Relaxed crystal structures

Co3Sb4O6F6 (I-43m), relaxed in PBE:
{"group": "I-43m", "cell": {"a": 8.277}, "sites": [["Co", "6b", 0, 0.5, 0.5], ["Sb", "8c", 0.1595, 0.1595, 0.1595], ["O", "12e", 0.2508, 0, 0], ["F", "12d", 0.25, 0.5, 0]]}

FeOF (Pmn21), relaxed in PBE:
{"group": "Pmn2_1", "cell": {"a": 3.017, "b": 4.699, "c": 4.72}, "sites": [["Fe", "2a", 0, 0.2983, 0], ["O", "2a", 0, 0.5518, 0.2968], ["F", "2a", 0, 0.9495, 0.6922]]}

FeOF (Pmn21), relaxed in PBE:
{"group": "Pmn2_1", "cell": {"a": 3.096, "b": 4.746, "c": 4.788}, "sites": [["Fe", "2a", 0, 0.2895, 0], ["O", "2a", 0, 0.5541, 0.3169], ["F", "2a", 0, 0.9476, 0.7055]]}

Rb2Fe2O3F2 (R32), relaxed in PBE:
{"group": "R32", "cell": {"a": 5.621, "c": 21.804}, "sites": [["Rb", "6c", 0, 0, 0.0945], ["Fe", "6c", 0, 0, 0.3116], ["F", "6c", 0, 0, 0.2217], ["O", "9d", 0.3795, 0, 0]]}

Sr2CoO3F (P4/nmm), relaxed in PBE:
{"group": "P4/nmm", "origin": 2, "cell": {"a": 3.808, "c": 13.402}, "sites": [["Sr", "2c", 0.75, 0.75, 0.1067], ["Sr", "2c", 0.75, 0.75, 0.3759], ["Co", "2c", 0.25, 0.25, 0.2212], ["O", "4f", 0.75, 0.25, 0.2512], ["O", "2c", 0.25, 0.25, 0.0808], ["F", "2c", 0.25, 0.25, 0.436]]}

BaFeO2F (C2221), relaxed in PBE:
{"group": "C222_1", "cell": {"a": 4.333, "b": 17.961, "c": 4.321}, "sites": [["Fe", "4a", 0.7378, 0, 0], ["O", "4b", 0, 0.0583, 0.25], ["O", "4b", 0, 0.4373, 0.25], ["Ba", "4b", 0, 0.8379, 0.25], ["F", "4b", 0, 0.2495, 0.25]]}

Cs2FeO2F (C2221), relaxed in PBE:
{"group": "C222_1", "cell": {"a": 4.38, "b": 31.937, "c": 4.342}, "sites": [["Fe", "4a", 0.7391, 0, 0], ["O", "4b", 0, 0.0323, 0.25], ["O", "4b", 0, 0.4654, 0.25], ["Cs", "4b", 0, 0.909, 0.25], ["Cs", "4b", 0, 0.7022, 0.25], ["F", "4b", 0, 0.7925, 0.25]]}

CsFe2O3F (P6322), relaxed in PBE:
{"group": "P6_322", "cell": {"a": 5.763, "c": 9.63}, "sites": [["Cs", "2b", 0, 0, 0.25], ["Fe", "4f", "1/3", "2/3", 0.0411], ["O", "6g", 0.397, 0, 0], ["F", "2c", "1/3", "2/3", 0.25]]}

Ni3Sb4O6F6 (I-43m), relaxed in PBE:
{"group": "I-43m", "cell": {"a": 8.18}, "sites": [["Ni", "6b", 0, 0.5, 0.5], ["Sb", "8c", 0.1627, 0.1627, 0.1627], ["O", "12e", 0.2537, 0, 0], ["F", "12d", 0.25, 0.5, 0]]}

BaMoO2F (P4/mmm), relaxed in PBE:
{"group": "P4/mmm", "cell": {"a": 4.136, "c": 4.239}, "sites": [["Ba", "1d", 0.5, 0.5, 0.5], ["Mo", "1a", 0, 0, 0], ["O", "2f", 0, 0.5, 0], ["F", "1b", 0, 0, 0.5]]}

PbFeO2F (P4mm), relaxed in PBE:
{"group": "P4mm", "cell": {"a": 3.829, "c": 5.061}, "sites": [["Pb", "1b", 0.5, 0.5, 0.666], ["Fe", "1a", 0, 0, 0.0531], ["O", "2c", 0.5, 0, -0.0461], ["F", "1a", 0, 0, 0.4369]]}

Cs4Fe4O7F2 (P-3), relaxed in PBE:
{"group": "P-3", "cell": {"a": 5.867, "c": 12.494}, "sites": [["Cs", "2d", "1/3", "2/3", 0.9421], ["Cs", "2d", "1/3", "2/3", 0.6293], ["Fe", "2c", 0, 0, 0.149], ["Fe", "2d", "1/3", "2/3", 0.238], ["O", "1a", 0, 0, 0], ["O", "6g", 0.244, 0.3344, 0.1953], ["F", "2d", "1/3", "2/3", 0.3959]]}
